Relaxed crystal structures

La2W2C3 (C2/m), relaxed in r2SCAN:
{"group": "C2/m", "cell": {"a": 12.559, "b": 3.439, "c": 6.021, "beta": 117.32}, "sites": [["La", "4i", 0.3959, 0, 0.1977], ["W", "4i", 0.16, 0, 0.3194], ["C", "2a", 0, 0, 0], ["C", "4i", 0.2549, 0, 0.7213]]}

Ta3WC4 (Pm-3m), relaxed in r2SCAN:
{"group": "Pm-3m", "cell": {"a": 4.436}, "sites": [["W", "1a", 0, 0, 0], ["Ta", "3c", 0, 0.5, 0.5], ["C", "1b", 0.5, 0.5, 0.5], ["C", "3d", 0.5, 0, 0]]}

W5Ga2C4 (P-6m2), relaxed in r2SCAN:
{"group": "P-6m2", "cell": {"a": 2.908, "c": 18.137}, "sites": [["W", "1a", 0, 0, 0], ["W", "2g", 0, 0, 0.1563], ["W", "2g", 0, 0, 0.3115], ["C", "2h", "1/3", "2/3", 0.0785], ["C", "2h", "1/3", "2/3", 0.2362], ["Ga", "2h", "1/3", "2/3", 0.4322]]}

W5Zn2C4 (R3m), relaxed in r2SCAN:
{"group": "R3m", "cell": {"a": 2.896, "c": 53.424}, "sites": [["W", "3a", 0, 0, 0], ["W", "3a", 0, 0, 0.0532], ["W", "3a", 0, 0, 0.9468], ["W", "3a", 0, 0, 0.1058], ["W", "3a", 0, 0, 0.8942], ["C", "3a", 0, 0, 0.36], ["C", "3a", 0, 0, 0.3067], ["C", "3a", 0, 0, 0.4136], ["C", "3a", 0, 0, 0.2531], ["Zn", "3a", 0, 0, 0.4803], ["Zn", "3a", 0, 0, 0.1862]]}

W5Al2C4 (R3m), relaxed in r2SCAN:
{"group": "R3m", "cell": {"a": 2.896, "c": 54.448}, "sites": [["W", "3a", 0, 0, 0], ["W", "3a", 0, 0, 0.0522], ["W", "3a", 0, 0, 0.9478], ["W", "3a", 0, 0, 0.1041], ["W", "3a", 0, 0, 0.8959], ["C", "3a", 0, 0, 0.3595], ["C", "3a", 0, 0, 0.3071], ["C", "3a", 0, 0, 0.4121], ["C", "3a", 0, 0, 0.2546], ["Al", "3a", 0, 0, 0.4783], ["Al", "3a", 0, 0, 0.1881]]}

Ti2WC3 (C2/m), relaxed in r2SCAN:
{"group": "C2/m", "cell": {"a": 5.295, "b": 9.168, "c": 5.313, "beta": 109.39}, "sites": [["W", "4g", 0, 0.1665, 0], ["Ti", "2b", 0, 0.5, 0], ["Ti", "2c", 0, 0, 0.5], ["Ti", "4h", 0, 0.6646, 0.5], ["C", "4i", 0.2506, 0, 0.2474], ["C", "8j", 0.2492, 0.3339, 0.2501]]}

Hf2WC3 (C2/m), relaxed in r2SCAN:
{"group": "C2/m", "cell": {"a": 5.542, "b": 9.587, "c": 5.559, "beta": 109.39}, "sites": [["W", "4g", 0, 0.1657, 0], ["Hf", "2b", 0, 0.5, 0], ["Hf", "2c", 0, 0, 0.5], ["Hf", "4h", 0, 0.6656, 0.5], ["C", "4i", 0.2408, 0, 0.2376], ["C", "8j", 0.2493, 0.3309, 0.242]]}

ScWC2 (R-3m), relaxed in r2SCAN:
{"group": "R-3m", "cell": {"a": 3.122, "c": 15.78}, "sites": [["W", "3a", 0, 0, 0], ["Sc", "3b", 0, 0, 0.5], ["C", "6c", 0, 0, 0.2562]]}
